Relaxed point defects in Cr5B6 (Cmmm)

Each is one defect in a periodic cell, named by the atoms that it adds and removes. Nearby atoms may have rearranged, and its site needn't be the most stable one. Unless it was free, the lattice is the bulk crystal's, which may come from another functional.

Cu in place of one Cr atom (B48Cr39Cu, net moment 1.1 μB), relaxed in r2SCAN:
88
Lattice="-1.4329 -10.354 0 -7.2813 -10.3375 5.8959 -14.5627 -20.6749 0" pbc="T T T"
Cr -14.54 -28.626 0
B -14.55 -26.358 0
B -13.091 -25.346 0
Cr -13.069 -23.089 0
Cr -14.556 -20.675 0
Cr -11.642 -20.672 0
Cr -10.185 -18.272 0
Cr -7.247 -18.293 0
B -10.191 -16.014 0
B -7.267 -16.022 0
B -8.728 -15 0
B -5.801 -15.007 0
Cr -8.741 -12.735 0
Cr -5.844 -12.749 0
Cr -4.356 -10.354 0
Cr -7.275 -10.328 0
Cr -2.902 -7.948 0
B -2.909 -5.675 0
B -1.448 -4.692 0
Cu -1.444 -2.459 0
B -17.459 -31.887 1.485
B -16.001 -29.224 1.475
Cr -16.015 -26.981 1.477
Cr -14.534 -24.741 1.485
Cr -11.619 -24.735 1.472
B -14.556 -22.482 1.492
B -11.636 -22.484 1.474
B -13.104 -21.534 1.469
B -10.177 -21.532 1.467
B -13.101 -19.826 1.474
B -10.176 -19.828 1.47
B -11.642 -18.873 1.473
B -8.714 -18.879 1.474
Cr -11.655 -16.632 1.475
Cr -8.736 -16.637 1.472
Cr -7.258 -14.39 1.475
Cr -4.349 -14.412 1.491
B -4.357 -12.154 1.484
B -7.281 -12.138 1.472
B -5.816 -11.197 1.471
B -5.819 -9.489 1.477
B -2.895 -9.505 1.471
B -4.357 -8.541 1.478
Cr -4.38 -6.298 1.477
Cr -17.465 -28.618 2.949
Cr -14.539 -28.624 2.946
B -17.472 -26.353 2.949
B -14.549 -26.361 2.949
B -16.009 -25.335 2.947
B -13.086 -25.346 2.947
Cr -13.102 -23.079 2.949
Cr -11.641 -20.677 2.939
Cr -10.184 -18.28 2.947
Cr -7.258 -18.286 2.949
B -10.191 -16.015 2.946
B -7.268 -16.024 2.946
B -8.728 -14.997 2.949
B -5.804 -15.008 2.949
Cr -8.737 -12.729 2.936
Cr -5.821 -12.741 2.947
Cr -7.276 -10.33 2.941
Cr -18.923 -31.015 2.957
Cr -16.018 -23.066 2.96
Cr -14.557 -20.667 2.955
Cr -18.9 -35.073 4.424
B -18.918 -32.822 4.422
B -20.385 -31.872 4.427
B -17.459 -31.869 4.429
B -17.458 -30.166 4.426
B -18.924 -29.21 4.423
B -15.996 -29.216 4.422
Cr -18.937 -26.97 4.421
Cr -16.018 -26.975 4.424
Cr -14.539 -24.727 4.421
Cr -11.63 -24.749 4.404
B -14.562 -22.475 4.424
B -11.639 -22.492 4.412
B -13.097 -21.534 4.425
B -10.178 -21.549 4.411
B -13.1 -19.827 4.419
B -10.176 -19.842 4.425
B -11.638 -18.878 4.417
B -8.719 -18.886 4.421
Cr -11.661 -16.635 4.419
Cr -8.734 -16.644 4.419
Cr -7.253 -14.403 4.411
B -7.275 -12.144 4.403
B -5.82 -9.489 4.422

Cu in place of one B atom (B47Cr40Cu, net moment 0.9 μB), relaxed in r2SCAN:
88
Lattice="-1.4329 -10.354 0 -7.2813 -10.3375 5.8959 -14.5627 -20.6749 0" pbc="T T T"
B -14.545 -26.341 0.001
B -13.079 -25.344 0
Cr -13.085 -23.097 0.004
B -5.809 -15.004 0.001
Cr -5.816 -12.753 0.003
Cr -8.735 -12.747 0
B -2.911 -5.657 0
Cr -1.467 -2.409 0.004
B -17.472 -31.886 1.474
Cu -15.997 -29.18 1.474
Cr -16.01 -26.872 1.474
Cr -14.531 -24.709 1.474
Cr -11.615 -24.74 1.474
B -14.56 -22.475 1.474
B -11.625 -22.507 1.474
B -13.083 -21.544 1.474
B -10.171 -21.545 1.474
B -12.98 -19.864 1.474
B -10.163 -19.831 1.474
B -11.611 -18.854 1.474
B -8.719 -18.864 1.474
Cr -11.65 -16.623 1.474
Cr -8.731 -16.645 1.474
Cr -7.267 -14.394 1.474
Cr -4.349 -14.384 1.474
B -7.28 -12.153 1.474
B -4.364 -12.161 1.474
B -5.826 -11.196 1.474
B -5.841 -9.483 1.474
B -3.022 -9.531 1.474
B -4.396 -8.515 1.474
Cr -4.375 -6.283 1.474
B -17.474 -26.332 2.948
B -14.545 -26.341 2.947
B -13.079 -25.344 2.947
Cr -16.03 -23.084 2.944
Cr -13.085 -23.097 2.944
B -10.186 -16.018 2.949
B -7.269 -16.027 2.949
B -8.727 -15.009 2.949
B -5.809 -15.004 2.947
Cr -5.816 -12.753 2.945
Cr -8.735 -12.747 2.948
Cr -7.284 -10.342 2.949
Cr -17.59 -28.569 3.018
Cr -14.413 -28.579 3.026
B -16.009 -25.321 2.956
Cr -14.565 -20.76 2.983
Cr -11.617 -20.698 2.952
Cr -10.176 -18.282 2.963
Cr -7.265 -18.289 2.961
Cr -4.38 -10.361 2.951
Cr -18.902 -35.073 4.426
B -18.917 -32.836 4.422
B -20.382 -31.883 4.423
B -17.456 -31.892 4.421
B -17.453 -30.179 4.408
B -18.925 -29.244 4.418
B -16 -29.21 4.371
Cr -18.935 -26.962 4.422
Cr -16.01 -26.979 4.41
Cr -14.543 -24.728 4.424
Cr -11.621 -24.735 4.418
B -14.56 -22.498 4.425
B -11.636 -22.499 4.422
B -10.175 -21.554 4.423
B -13.101 -21.546 4.421
B -13.112 -19.834 4.408
B -10.172 -19.842 4.436
B -11.643 -18.907 4.425
Cr -11.654 -16.624 4.422
Cr -8.729 -16.642 4.434
Cr -7.261 -14.391 4.42
B -7.278 -12.16 4.419
B -5.831 -9.496 4.436
B -8.719 -18.873 4.473
Cr -21.694 -38.916 5.818
Cr -10.309 -18.232 5.826
Cr -18.899 -31.036 5.892
Cr -17.457 -28.62 5.881
Cr -14.547 -28.626 5.883
B -17.467 -26.356 5.895
B -14.55 -26.364 5.895
B -16.008 -25.346 5.894
Cr -14.565 -20.68 5.895
Cr -11.661 -20.698 5.893
B -8.728 -14.983 5.888
Cr -7.284 -10.422 5.861
